Relaxed point defects in NaCaBN2 (Pnma)

Each is one defect in a periodic cell, named by the atoms that it adds and removes. Nearby atoms may have rearranged, and its site needn't be the most stable one. Unless it was free, the lattice is the bulk crystal's, which may come from another functional.

One interstitial N atom (B16Ca16N33Na16, charge -2, atomic moments summing to 0.7 μB), relaxed in r2SCAN:
81
Lattice="-7.6979 -7.3617 0 7.6979 -7.3617 0 0 -7.3617 10.2639" pbc="T T T"
N -1.431 -10.109 0.219
N -1.432 -6.46 0.215
N 6.161 -6.462 0.275
N -1.539 -2.744 0.273
Na -5.111 -10.099 0.977
Na 2.465 -10.139 0.992
Na -5.105 -6.465 0.976
Na 2.465 -6.424 0.987
B -2.41 -9.708 1.22
N -2.855 -8.281 1.177
B -2.408 -6.852 1.225
B 5.288 -10.07 1.297
B 5.289 -6.492 1.298
Ca -0.151 -8.284 1.401
Ca -0.148 -15.645 1.487
Ca -0.303 -11.873 1.488
Ca -0.31 -4.699 1.49
N -2.976 -10.44 2.323
N -2.964 -6.11 2.325
N 4.488 -10.021 2.361
N 4.489 -6.533 2.361
N 0.633 -13.798 2.804
N 0.717 -10.114 2.792
N 0.719 -6.456 2.79
N 0.631 -2.772 2.803
Ca -3.844 -8.275 3.514
Ca -3.963 -11.979 3.625
Ca 3.739 -11.943 3.625
Ca 3.642 -8.278 3.687
B 1.491 -13.808 3.828
B -6.209 -10.119 3.828
B 1.483 -10.121 3.88
B 1.482 -6.444 3.881
Na -1.387 -13.817 4.148
Na -1.342 -10.18 4.127
Na 6.311 -10.108 4.145
Na -1.341 -6.382 4.127
N 2.4 -13.809 4.823
N -5.3 -10.116 4.823
N 2.329 -10.114 4.926
N 2.326 -6.447 4.929
N -2.336 -8.279 5.349
N -2.432 -15.641 5.41
N -2.4 -12.001 5.43
N 5.301 -11.918 5.431
Na 1.38 -15.647 6.053
Na 1.343 -11.992 6.109
Na -6.354 -11.93 6.111
Na 1.299 -8.284 6.147
B -1.497 -15.644 6.378
B -1.501 -11.978 6.428
B 6.198 -11.946 6.431
B -1.497 -8.281 6.399
Ca -3.756 -13.79 6.629
Ca 3.984 -13.792 6.569
Ca -3.713 -10.13 6.568
Ca 3.943 -10.132 6.63
N -0.63 -15.647 7.39
N -0.669 -19.346 7.471
N -0.668 -11.946 7.467
N -0.735 -8.284 7.496
N -4.582 -15.641 7.921
N 3.181 -15.642 7.858
N 3.14 -11.987 7.935
N -4.559 -11.934 7.935
Ca 0.112 -17.49 8.807
Ca 0.113 -13.799 8.805
Ca 0.085 -10.141 8.837
Ca 0.086 -6.429 8.838
B 2.383 -15.645 8.932
B -5.392 -15.645 8.984
B -5.375 -11.962 8.997
B 2.323 -11.964 8.997
Na -2.466 -15.644 9.17
Na 5.157 -15.645 9.286
Na -2.569 -12.022 9.407
Na 5.137 -11.906 9.403
N 1.447 -19.35 10.016
N -6.288 -15.647 9.984
N 1.529 -15.648 9.966
N 1.446 -11.942 10.014

One interstitial Na atom (B16Ca16N32Na17, charge +1), relaxed in r2SCAN:
81
Lattice="-7.6979 -7.3617 0 7.6979 -7.3617 0 0 -7.3617 10.2639" pbc="T T T"
N -1.517 -10.099 0.236
N -1.516 -6.462 0.235
N 6.256 -6.444 0.27
N -1.442 -2.753 0.27
Na -3.829 -8.28 0.774
Na 2.499 -10.095 0.972
Na 2.5 -6.468 0.973
Na -5.347 -10.376 1.083
Na -5.346 -6.187 1.086
B -2.372 -10.154 1.268
B 5.358 -10.122 1.273
B -2.371 -6.409 1.268
B 5.359 -6.439 1.273
Ca -0.102 -15.641 1.499
Ca -0.17 -11.943 1.478
Ca -0.128 -8.28 1.469
Ca -0.171 -4.623 1.479
N -3.234 -10.073 2.291
N 4.537 -10.144 2.327
N -3.232 -6.491 2.291
N 4.537 -6.419 2.326
N 0.677 -13.769 2.817
N 0.658 -10.116 2.783
N 0.659 -6.448 2.783
N 0.677 -2.793 2.816
Ca 3.726 -8.28 3.635
Ca -3.976 -11.969 3.673
Ca 3.724 -11.961 3.673
B 1.482 -10.123 3.836
Ca -3.997 -8.281 3.797
B 1.482 -6.444 3.836
B 1.494 -13.792 3.874
B -6.204 -10.135 3.874
Na -1.343 -13.791 4.161
Na -1.333 -10.108 4.191
Na 6.356 -10.125 4.162
Na -1.333 -6.455 4.194
N 2.373 -10.129 4.844
N 2.372 -6.441 4.845
N 2.387 -13.808 4.881
N -5.311 -10.123 4.881
N -2.384 -15.642 5.381
N -2.382 -11.955 5.393
N 5.317 -11.967 5.393
N -2.358 -8.282 5.449
Na 1.376 -15.644 6.114
Na -6.367 -11.973 6.097
Na 1.332 -11.965 6.096
Na 1.346 -8.285 6.082
B -1.46 -15.643 6.357
B -1.502 -11.957 6.411
B 6.196 -11.967 6.411
B -1.465 -8.282 6.457
Ca -3.731 -13.79 6.577
Ca 3.981 -13.788 6.643
Ca -3.717 -10.14 6.646
Ca 3.966 -10.137 6.579
N -0.613 -15.643 7.392
N -0.699 -19.332 7.478
N -0.699 -11.954 7.477
N -0.636 -8.281 7.503
N -4.497 -15.645 7.93
N 3.181 -15.644 7.944
N -4.555 -11.981 7.929
N 3.142 -11.946 7.928
Ca 0.155 -17.496 8.763
Ca -7.556 -13.783 8.791
Ca 0.154 -13.79 8.764
Ca 0.142 -10.141 8.788
B -5.3 -15.645 8.993
Na -2.303 -15.645 8.985
B 2.353 -15.644 8.991
B 2.333 -11.979 8.988
B -5.364 -11.947 8.988
Na 5.211 -15.639 9.308
Na 5.185 -11.973 9.274
Na -2.511 -11.948 9.278
N 1.437 -19.271 9.992
N 1.45 -15.644 9.988
N 1.436 -12.015 9.992
N -6.084 -15.644 10.093

One interstitial Ca atom (B16Ca17N32Na16, charge +2), relaxed in r2SCAN:
81
Lattice="-7.6979 -7.3617 0 7.6979 -7.3617 0 0 -7.3617 10.2639" pbc="T T T"
N -1.644 -10.123 0.239
N 6.224 -6.52 0.307
N -1.474 -6.364 0.307
N -1.482 -2.761 0.283
Na 2.441 -10.128 0.979
Na 2.453 -6.479 1.025
Na -5.247 -6.406 1.024
Ca -5.358 -10.122 1.145
B -2.471 -10.124 1.299
B 5.315 -10.123 1.282
B 5.317 -6.458 1.302
B -2.381 -6.426 1.302
Ca -0.191 -11.988 1.498
Ca -0.192 -8.261 1.498
Ca 7.444 -8.242 1.523
Ca -0.257 -4.643 1.521
N -3.312 -10.125 2.341
N 4.505 -10.124 2.342
N -3.194 -6.482 2.356
N 4.503 -6.402 2.355
N 0.646 -13.81 2.814
N 0.554 -10.124 2.766
N 0.647 -6.438 2.812
N 0.692 -2.763 2.789
Ca 3.68 -11.986 3.621
Ca 3.681 -8.263 3.619
Ca -4.005 -12.002 3.749
Ca -4.009 -8.244 3.744
B 1.399 -10.125 3.795
B 1.454 -13.807 3.876
B -6.243 -10.124 3.898
B 1.454 -6.442 3.875
Na -1.37 -13.786 4.207
Na -1.391 -10.123 4.222
Na 6.329 -10.125 4.159
Na -1.367 -6.457 4.21
N 2.301 -10.126 4.793
N 2.337 -13.802 4.892
N -5.392 -10.123 4.925
N 2.338 -6.449 4.891
N -2.423 -15.656 5.388
N 5.275 -11.952 5.388
N -2.425 -11.961 5.456
N -2.424 -8.283 5.457
Na 1.276 -15.63 6.148
Na -6.417 -11.978 6.144
Na 1.269 -11.956 6.065
Na 1.273 -8.296 6.065
B -1.561 -15.644 6.423
B 6.138 -11.964 6.423
Ca 3.928 -10.125 6.377
B -1.529 -11.966 6.46
B -1.527 -8.28 6.46
Ca -3.77 -13.804 6.613
Ca 3.925 -13.802 6.612
Ca -3.78 -10.125 6.678
N -0.774 -19.35 7.505
N -0.776 -15.621 7.506
N -0.695 -11.972 7.503
N -0.694 -8.275 7.504
N -4.518 -15.71 7.981
N 3.113 -15.61 7.963
N -4.585 -11.998 7.963
N 3.181 -11.899 7.983
Ca 0.062 -17.485 8.806
Ca 0.139 -13.788 8.805
Ca 0.052 -10.125 8.773
Ca 0.14 -6.458 8.804
B -5.349 -15.668 9.026
B 2.295 -15.638 9.019
B -5.404 -11.972 9.018
B 2.351 -11.943 9.029
Na -3.455 -17.484 9.068
Na -2.446 -15.248 9.215
Na 5.256 -12.356 9.218
Na 5.15 -15.68 9.313
Na -2.549 -11.925 9.313
N 1.395 -19.328 10.02
N 1.396 -15.645 10.021
N -6.2 -15.702 10.072
N 1.499 -11.91 10.075

One interstitial B atom (B17Ca16N32Na16, charge +3), loosely relaxed in r2SCAN:
81
Lattice="-7.6979 -7.3617 0 7.6979 -7.3617 0 0 -7.3617 10.2639" pbc="T T T"
N -1.489 -6.492 0.23
N 6.212 -6.387 0.23
N -1.418 -10.121 0.254
N -0.953 -2.76 0.344
B 0.709 -2.761 0.619
Na -4.617 -10.128 0.923
Na 2.605 -10.118 0.92
Na -5.203 -6.452 1.006
Na 2.498 -6.437 1.006
B -2.392 -6.505 1.231
B 5.309 -6.379 1.23
B 5.739 -10.124 1.274
B -2.19 -10.123 1.351
Ca -0.082 -11.914 1.479
Ca -0.08 -8.329 1.477
Ca -0.329 -15.356 1.614
Ca -0.329 -4.892 1.612
N 4.85 -10.126 2.249
N 0.874 -2.762 2.166
N 4.531 -6.461 2.31
N -3.17 -6.429 2.311
N -2.93 -10.126 2.461
N 0.838 -10.122 2.744
N 0.663 -13.741 2.854
N 0.66 -6.503 2.856
B -6.193 -10.127 3.359
Ca -3.945 -11.996 3.628
Ca -3.946 -8.258 3.632
Ca 3.737 -11.965 3.66
Ca 3.738 -8.284 3.659
B 1.506 -13.773 3.888
B 1.565 -10.125 3.858
B 1.505 -6.477 3.888
Na -1.278 -10.122 4.209
Na -1.373 -13.748 4.251
Na 6.366 -10.126 4.309
Na -1.377 -6.498 4.254
N -5.549 -10.129 4.53
N 2.407 -13.798 4.878
N 2.397 -10.128 4.918
N 2.408 -6.456 4.878
N -2.466 -11.947 5.413
N -2.466 -8.302 5.414
N -2.455 -15.659 5.455
N 5.24 -11.953 5.456
Na 1.28 -15.656 6.012
Na -6.416 -11.958 6.014
Na 1.302 -12.02 6.06
Na 1.301 -8.231 6.059
B -1.543 -15.661 6.446
B -1.572 -11.992 6.407
B 6.154 -11.949 6.446
B -1.572 -8.255 6.407
Ca -3.847 -10.124 6.498
Ca -3.783 -13.814 6.654
Ca 3.912 -13.803 6.656
Ca 3.899 -10.125 6.685
N -0.73 -12.059 7.442
N -0.729 -8.185 7.442
N -0.698 -19.295 7.475
N -0.698 -15.673 7.476
N 3.124 -15.695 7.876
N -4.576 -11.922 7.873
N -4.754 -15.654 8.146
N 2.942 -11.961 8.145
Ca 0 -10.124 8.405
Ca 0.106 -13.871 8.735
Ca 0.106 -6.372 8.733
Ca 0.178 -17.485 8.772
B 2.354 -15.627 8.965
B -5.343 -11.985 8.964
B -5.528 -15.926 9.183
Na -2.524 -12.031 9.246
B 2.169 -11.686 9.183
Na -2.486 -15.673 9.28
Na 5.176 -15.574 9.25
Na 5.211 -11.932 9.278
N 1.502 -19.4 10.003
N 1.5 -15.57 10.002
N 1.305 -11.448 10.218
N 1.306 -8.804 10.218

N in place of one Na atom (B16Ca16N33Na15, charge +2), loosely relaxed in r2SCAN:
80
Lattice="-7.6979 -7.3617 0 7.6979 -7.3617 0 0 -7.3617 10.2639" pbc="T T T"
N -1.444 -10.102 0.244
N -6.104 -7.704 0.158
N 6.148 -6.39 0.219
N -1.531 -2.78 0.185
N -1.426 -6.438 0.277
Na 2.492 -10.147 0.909
Na 2.551 -6.411 0.95
Na -5.191 -10.144 1.136
B 5.282 -10.162 1.201
Ca -0.14 -11.921 1.319
B -2.317 -10.144 1.262
B 5.356 -6.391 1.304
N -5.609 -7.464 1.36
B -2.215 -6.431 1.369
Ca 7.137 -8.369 1.495
Ca -0.072 -8.269 1.494
Ca -0.139 -4.607 1.507
N 1.253 -14.161 2.158
N -3.113 -10.213 2.331
N 4.538 -10.068 2.298
N 4.705 -6.493 2.464
N -2.827 -6.404 2.55
N 0.701 -10.266 2.78
N 0.833 -6.416 2.757
N 0.553 -2.619 2.799
B 1.717 -13.976 3.48
Ca 3.797 -11.933 3.541
Ca -3.774 -8.324 3.537
Ca -3.982 -11.984 3.677
Ca 3.664 -8.292 3.682
B -6.256 -10.036 3.804
B 1.491 -10.191 3.855
B 1.553 -6.438 3.877
Na -1.307 -10.177 4.187
Na 6.311 -10.123 4.231
Na -1.216 -6.409 4.276
Na -1.453 -13.829 4.354
N 2.188 -13.791 4.662
N -5.321 -10.084 4.77
N 2.349 -10.13 4.888
N 2.368 -6.46 4.947
N -2.426 -11.973 5.426
N 5.214 -11.944 5.403
N -2.494 -15.673 5.481
N -2.337 -8.287 5.453
Na 1.295 -15.668 6.068
Na 1.3 -11.977 6.069
Na -6.375 -11.92 6.077
Na 1.289 -8.291 6.105
B -1.529 -11.977 6.424
B 6.122 -11.922 6.393
B -1.568 -15.639 6.459
B -1.467 -8.278 6.481
Ca 3.944 -13.803 6.56
Ca 3.92 -10.162 6.617
Ca -3.759 -10.11 6.578
Ca -3.761 -13.781 6.654
N -0.74 -19.252 7.429
N -0.711 -15.575 7.474
N -0.685 -12.006 7.453
N -0.647 -8.262 7.544
N 3.079 -15.609 7.829
N -4.549 -11.96 7.899
N 3.077 -12.002 7.885
N -4.698 -15.683 8.21
Ca 0.118 -17.424 8.742
Ca -7.653 -13.655 8.739
Ca 0.028 -10.23 8.697
Ca 0.149 -13.791 8.811
B 2.332 -15.609 8.939
B -5.399 -11.924 8.928
B 2.321 -11.899 8.981
Na 5.115 -15.618 9.208
B -5.272 -15.424 9.337
Na -2.595 -12.054 9.335
Na 5.125 -11.897 9.255
Na -2.447 -15.605 9.361
N 1.361 -19.23 9.88
N 1.504 -15.603 9.997
N 1.476 -11.808 10.026

N in place of one Na atom (B16Ca16N33Na15, charge +4), loosely relaxed in r2SCAN:
80
Lattice="-7.6979 -7.3617 0 7.6979 -7.3617 0 0 -7.3617 10.2639" pbc="T T T"
N -1.44 -2.786 0.199
N -1.428 -10.147 0.264
N -5.731 -7.61 0.284
N 6.304 -6.46 0.269
N -1.758 -6.51 0.386
Na 2.534 -10.148 0.887
B -2.938 -6.593 0.912
Na 2.542 -6.438 0.974
Na -5.137 -10.215 1.058
B 5.364 -10.165 1.208
Ca -0.109 -11.919 1.332
B -2.309 -10.107 1.276
B 5.433 -6.432 1.298
N -5.326 -6.962 1.359
Ca -0.074 -8.358 1.533
Ca 7.366 -8.377 1.45
Ca -0.129 -4.582 1.523
N -4.114 -6.544 1.678
N 1.386 -14.112 2.257
N -3.113 -10.056 2.344
N 4.591 -10.144 2.292
N 4.674 -6.443 2.395
N 0.73 -10.265 2.806
N 0.654 -6.448 2.785
N 0.676 -2.675 2.768
B 1.811 -13.88 3.572
Ca 3.686 -11.792 3.645
Ca 3.725 -8.274 3.645
Ca -3.953 -11.967 3.659
B -6.201 -10.063 3.826
Ca -3.891 -8.452 3.78
B 1.498 -6.445 3.826
B 1.511 -10.159 3.881
Na -1.279 -10.17 4.212
Na 6.364 -10.113 4.203
Na -1.44 -13.804 4.306
Na -1.077 -6.435 4.477
N 2.305 -13.767 4.754
N -5.307 -10.074 4.833
N 2.38 -6.445 4.843
N 2.395 -10.113 4.897
N 5.247 -11.978 5.331
N -2.438 -15.656 5.448
N -2.398 -11.95 5.412
N -2.325 -8.254 5.469
Na 1.316 -15.656 6.141
Na 1.316 -11.962 6.115
Na -6.352 -11.924 6.067
Na 1.345 -8.273 6.086
B 6.13 -11.941 6.349
B -1.528 -15.633 6.441
B -1.522 -11.985 6.427
B -1.437 -8.278 6.49
Ca -3.736 -13.763 6.599
Ca 3.971 -10.133 6.627
Ca 3.978 -13.779 6.666
Ca -3.743 -10.125 6.655
N -0.764 -19.284 7.409
N -0.699 -15.604 7.485
N -0.715 -12.044 7.489
N -0.596 -8.279 7.53
N 3.122 -15.608 7.915
N -4.551 -11.979 7.881
N 3.113 -11.937 7.924
N -4.602 -15.595 8.2
Ca 0.161 -17.468 8.741
Ca -7.6 -13.656 8.708
Ca 0.081 -10.259 8.668
Ca 0.119 -13.818 8.82
B -5.376 -11.944 8.929
B 2.327 -15.601 8.992
B 2.322 -11.933 9
Na -2.369 -15.799 9.207
Na -2.576 -11.939 9.245
Na 5.179 -15.629 9.267
Na 5.167 -11.954 9.298
B -5.012 -15.207 9.359
N 1.398 -19.261 9.896
N 1.448 -15.598 10.013
N 1.441 -11.906 10.022

N in place of one Na atom (B16Ca16N33Na15, charge -2), loosely relaxed in r2SCAN:
80
Lattice="-7.6979 -7.3617 0 7.6979 -7.3617 0 0 -7.3617 10.2639" pbc="T T T"
N -1.468 -6.447 0.147
N -1.505 -10.095 0.246
N -1.502 -2.796 0.249
N 6.331 -6.448 0.368
Na -5.193 -10.128 0.907
Na 2.509 -10.135 0.908
Na 2.476 -6.45 0.932
B -2.372 -10.134 1.269
B 5.327 -10.115 1.271
B -2.209 -6.444 1.27
B 5.38 -6.444 1.324
Ca -0.157 -8.28 1.449
Ca -0.155 -4.616 1.452
Ca 0.161 -15.509 1.559
Ca 0.162 -12.115 1.56
N -3.205 -10.126 2.315
N 4.492 -10.116 2.315
N 4.454 -6.439 2.291
N 1.716 -13.814 2.381
N -2.73 -6.437 2.483
N 0.764 -6.449 2.725
N 0.699 -10.093 2.76
N 0.699 -2.809 2.761
N 0.292 -13.817 3.27
Ca 3.723 -12.085 3.536
Ca -3.979 -8.153 3.528
Ca -4.043 -11.932 3.616
Ca 3.656 -8.31 3.616
B 1.611 -13.807 3.843
B -6.213 -10.123 3.838
B 1.486 -10.128 3.837
B 1.516 -6.44 3.821
Na -1.382 -10.151 4.081
Na 6.32 -10.089 4.081
Na -1.622 -13.801 4.189
Na -1.218 -6.445 4.253
N 2.455 -13.798 4.942
N -5.352 -10.103 4.867
N 2.347 -10.137 4.866
N 2.347 -6.435 4.878
N -2.448 -15.667 5.373
N -2.447 -11.933 5.372
N 5.341 -11.924 5.368
N -2.36 -8.314 5.367
Na 1.323 -15.584 6.029
Na 1.334 -12.015 6.047
Na -6.357 -11.94 6.123
Na 1.337 -8.293 6.109
B -1.538 -15.656 6.362
B -1.538 -11.954 6.363
B 6.203 -11.952 6.397
B -1.498 -8.295 6.397
Ca -3.744 -13.8 6.596
Ca 4.017 -13.801 6.589
Ca 3.97 -10.151 6.567
Ca -3.731 -10.087 6.564
N -0.704 -15.644 7.403
N -0.705 -11.978 7.404
N -0.701 -19.363 7.472
N -0.704 -8.256 7.472
N -4.515 -15.642 7.859
N -4.511 -11.955 7.861
N 3.214 -15.641 7.954
N 3.216 -11.961 7.956
Ca 0.122 -13.811 8.729
Ca 0.068 -17.476 8.776
Ca -7.482 -13.811 8.839
Ca 0.068 -10.142 8.773
B -5.358 -15.716 8.897
B -5.357 -11.895 8.898
B 2.355 -15.643 8.975
B 2.357 -11.972 8.976
Na -2.58 -15.619 9.296
Na 5.246 -15.612 9.337
Na -2.575 -11.994 9.297
Na 5.254 -11.999 9.334
N 1.419 -19.181 9.856
N 1.42 -8.44 9.856
N 1.44 -15.636 9.96
N 1.44 -11.99 9.961

N in place of one Na atom (B16Ca16N33Na15, charge +1, atomic moments summing to 0.7 μB), loosely relaxed in r2SCAN:
80
Lattice="-7.6979 -7.3617 0 7.6979 -7.3617 0 0 -7.3617 10.2639" pbc="T T T"
N -6.134 -7.806 0.13
N -1.448 -10.115 0.245
N 6.18 -6.403 0.244
N -1.519 -2.768 0.209
N -1.434 -6.443 0.259
Na 2.502 -10.12 0.902
Na 2.552 -6.406 0.956
Na -5.219 -10.073 1.127
B 5.292 -10.141 1.223
Ca -0.061 -11.964 1.332
B -2.316 -10.162 1.267
B 5.366 -6.41 1.313
N -5.61 -7.576 1.409
B -2.206 -6.428 1.364
Ca 7.276 -8.365 1.487
Ca -0.089 -8.28 1.489
Ca -0.144 -4.618 1.513
N 1.262 -14.085 2.168
N -3.117 -10.21 2.333
N 4.514 -10.08 2.301
N 4.663 -6.487 2.445
N -2.786 -6.392 2.557
N 0.698 -10.241 2.782
N 0.828 -6.442 2.757
N 0.533 -2.705 2.834
B 1.677 -13.939 3.487
Ca 3.768 -11.959 3.548
Ca -3.831 -8.294 3.481
Ca -3.977 -11.982 3.677
Ca 3.664 -8.295 3.677
B -6.266 -10.08 3.827
B 1.484 -10.172 3.861
B 1.549 -6.445 3.876
Na -1.332 -10.161 4.165
Na 6.276 -10.137 4.21
Na -1.443 -13.842 4.312
Na -1.214 -6.411 4.285
N 2.189 -13.777 4.675
N -5.319 -10.094 4.783
N 2.339 -10.115 4.896
N 2.363 -6.455 4.946
N -2.4 -11.98 5.414
N 5.205 -11.944 5.414
N -2.355 -8.282 5.438
N -2.492 -15.678 5.468
Na 1.298 -15.656 6.045
Na 1.295 -11.977 6.063
Na -6.367 -11.915 6.094
Na 1.296 -8.283 6.132
B -1.567 -15.638 6.447
B -1.516 -11.968 6.425
B 6.117 -11.929 6.401
Ca 3.92 -13.803 6.534
B -1.484 -8.269 6.467
Ca 3.902 -10.153 6.633
Ca -3.748 -10.107 6.569
Ca -3.759 -13.793 6.667
N -0.736 -19.271 7.432
N -0.713 -15.567 7.464
N -0.684 -11.967 7.465
N -0.667 -8.25 7.533
N 3.089 -15.616 7.836
N -4.522 -11.952 7.885
N 3.081 -12.015 7.896
N -4.713 -15.676 8.169
Ca 0.101 -17.422 8.739
Ca 0.057 -10.191 8.727
Ca 0.141 -13.78 8.797
Ca -7.602 -13.671 8.774
B 2.332 -15.604 8.939
B -5.379 -11.886 8.908
B 2.323 -11.91 8.992
Na 5.14 -15.611 9.222
B -5.314 -15.434 9.304
Na -2.584 -12.032 9.335
Na 5.146 -11.927 9.269
Na -2.496 -15.607 9.369
N 1.378 -19.166 9.852
N 1.497 -15.586 9.991
N 1.478 -11.822 10.035

N in place of one Na atom (B16Ca16N33Na15, charge +3, atomic moments summing to 0.7 μB), loosely relaxed in r2SCAN:
80
Lattice="-7.6979 -7.3617 0 7.6979 -7.3617 0 0 -7.3617 10.2639" pbc="T T T"
N -1.425 -2.749 0.217
N -1.438 -10.15 0.261
N -5.721 -7.687 0.296
N 6.313 -6.452 0.274
N -1.721 -6.487 0.409
Na 2.536 -10.13 0.886
Na -5.121 -10.161 1.041
B -2.896 -6.578 0.976
Na 2.542 -6.428 0.975
B 5.377 -10.136 1.225
Ca -0.059 -11.936 1.348
B -2.302 -10.142 1.289
N -5.331 -6.839 1.309
B 5.44 -6.443 1.3
Ca 7.475 -8.349 1.439
Ca -0.097 -8.337 1.52
Ca -0.133 -4.581 1.516
N -4.048 -6.627 1.749
N 1.369 -13.997 2.255
N 4.579 -10.157 2.292
N -3.093 -10.12 2.366
N 4.664 -6.466 2.387
N 0.728 -10.222 2.796
N 0.668 -6.444 2.786
N 0.663 -2.698 2.789
B 1.792 -13.886 3.572
Ca 3.668 -11.838 3.625
Ca 3.721 -8.293 3.646
Ca -3.947 -11.984 3.664
Ca -3.905 -8.439 3.721
B -6.202 -10.083 3.836
B 1.503 -6.451 3.833
B 1.507 -10.149 3.876
Na -1.29 -10.175 4.197
Na 6.348 -10.121 4.186
Na -1.432 -13.829 4.288
Na -1.085 -6.439 4.454
N 2.289 -13.789 4.767
N -5.298 -10.089 4.833
N 2.387 -10.125 4.895
N 2.379 -6.458 4.854
N 5.242 -11.988 5.324
N -2.443 -15.671 5.445
N -2.384 -11.974 5.411
N -2.328 -8.259 5.444
Na 1.309 -15.65 6.124
Na 1.317 -11.976 6.109
Na -6.349 -11.926 6.072
Na 1.355 -8.284 6.12
B 6.126 -11.95 6.343
B -1.542 -15.634 6.445
B -1.517 -11.992 6.434
B -1.449 -8.275 6.472
Ca -3.747 -13.785 6.621
Ca 3.96 -13.792 6.631
Ca -3.729 -10.125 6.638
Ca 3.956 -10.14 6.635
N -0.761 -19.292 7.399
N -0.723 -15.584 7.496
N -0.716 -12.023 7.501
N -0.619 -8.272 7.522
N 3.127 -15.623 7.913
N -4.531 -11.974 7.875
N 3.116 -11.963 7.924
N -4.645 -15.613 8.167
Ca 0.128 -17.456 8.738
Ca -7.566 -13.662 8.718
Ca 0.084 -10.238 8.681
Ca 0.092 -13.805 8.841
B -5.372 -11.91 8.91
B 2.324 -15.598 8.983
B 2.324 -11.938 8.999
Na -2.427 -15.768 9.246
Na 5.189 -15.614 9.27
B -5.067 -15.245 9.345
Na 5.176 -11.967 9.295
Na -2.583 -11.938 9.287
N 1.392 -19.201 9.862
N 1.444 -15.581 10.003
N 1.445 -11.895 10.022

N in place of one Na atom (B16Ca16N33Na15, charge -1, atomic moments summing to 0.6 μB), relaxed in r2SCAN:
80
Lattice="-7.6979 -7.3617 0 7.6979 -7.3617 0 0 -7.3617 10.2639" pbc="T T T"
N -1.457 -6.447 0.187
N -1.472 -10.135 0.258
N 6.293 -6.446 0.329
N -1.472 -2.757 0.258
Na -5.19 -10.111 0.918
Na 2.508 -10.142 0.916
Na 2.493 -6.444 0.929
B -2.357 -10.142 1.269
B 5.341 -10.108 1.268
B -2.218 -6.444 1.298
B 5.357 -6.444 1.303
Ca -0.01 -15.611 1.419
Ca -0.008 -12.006 1.417
Ca -0.133 -8.28 1.46
Ca -0.134 -4.614 1.46
N -3.188 -10.127 2.314
N 4.51 -10.115 2.313
N 4.469 -6.44 2.3
N 1.507 -13.818 2.373
N -2.781 -6.439 2.496
N 0.771 -6.448 2.736
N 0.691 -10.15 2.763
N 0.691 -2.744 2.762
N 0.313 -13.811 3.204
Ca 3.783 -12.039 3.574
Ca -4.036 -11.935 3.626
Ca 3.661 -8.307 3.624
Ca -3.919 -8.201 3.568
B 1.491 -10.159 3.833
B -6.207 -10.09 3.832
B 1.525 -6.444 3.833
B 1.612 -13.807 3.852
Na -1.358 -10.144 4.112
Na 6.341 -10.09 4.111
Na -1.627 -13.796 4.194
Na -1.217 -6.445 4.242
N 2.463 -13.803 4.91
N -5.337 -10.094 4.854
N 2.361 -10.149 4.856
N 2.36 -6.441 4.886
N -2.433 -15.663 5.372
N -2.433 -11.936 5.372
N 5.344 -11.927 5.372
N -2.357 -8.313 5.373
Na 1.36 -15.608 6.09
Na 1.361 -12.007 6.092
Na -6.349 -11.938 6.111
Na 1.346 -8.302 6.11
B -1.527 -15.649 6.367
B -1.528 -11.959 6.366
B 6.21 -11.951 6.397
B -1.49 -8.296 6.398
Ca -3.743 -13.8 6.615
Ca 4.037 -13.801 6.599
Ca -3.721 -10.105 6.575
Ca 3.978 -10.143 6.575
N -0.697 -15.636 7.412
N -0.697 -11.982 7.41
N -0.692 -19.358 7.468
N -0.694 -8.258 7.47
N -4.515 -15.652 7.879
N 3.197 -15.635 7.931
N -4.515 -11.953 7.88
N 3.196 -11.97 7.931
Ca 0.12 -13.806 8.749
Ca 0.086 -17.47 8.756
Ca -7.478 -13.806 8.819
Ca 0.085 -10.152 8.755
B -5.361 -15.717 8.913
B -5.362 -11.897 8.915
B 2.357 -15.639 8.97
B 2.357 -11.973 8.97
Na -2.568 -15.621 9.322
Na 5.229 -15.623 9.298
Na -2.565 -11.994 9.317
Na 5.225 -11.992 9.293
N 1.408 -19.185 9.87
N 1.408 -8.435 9.867
N 1.454 -15.636 9.966
N 1.454 -11.981 9.967
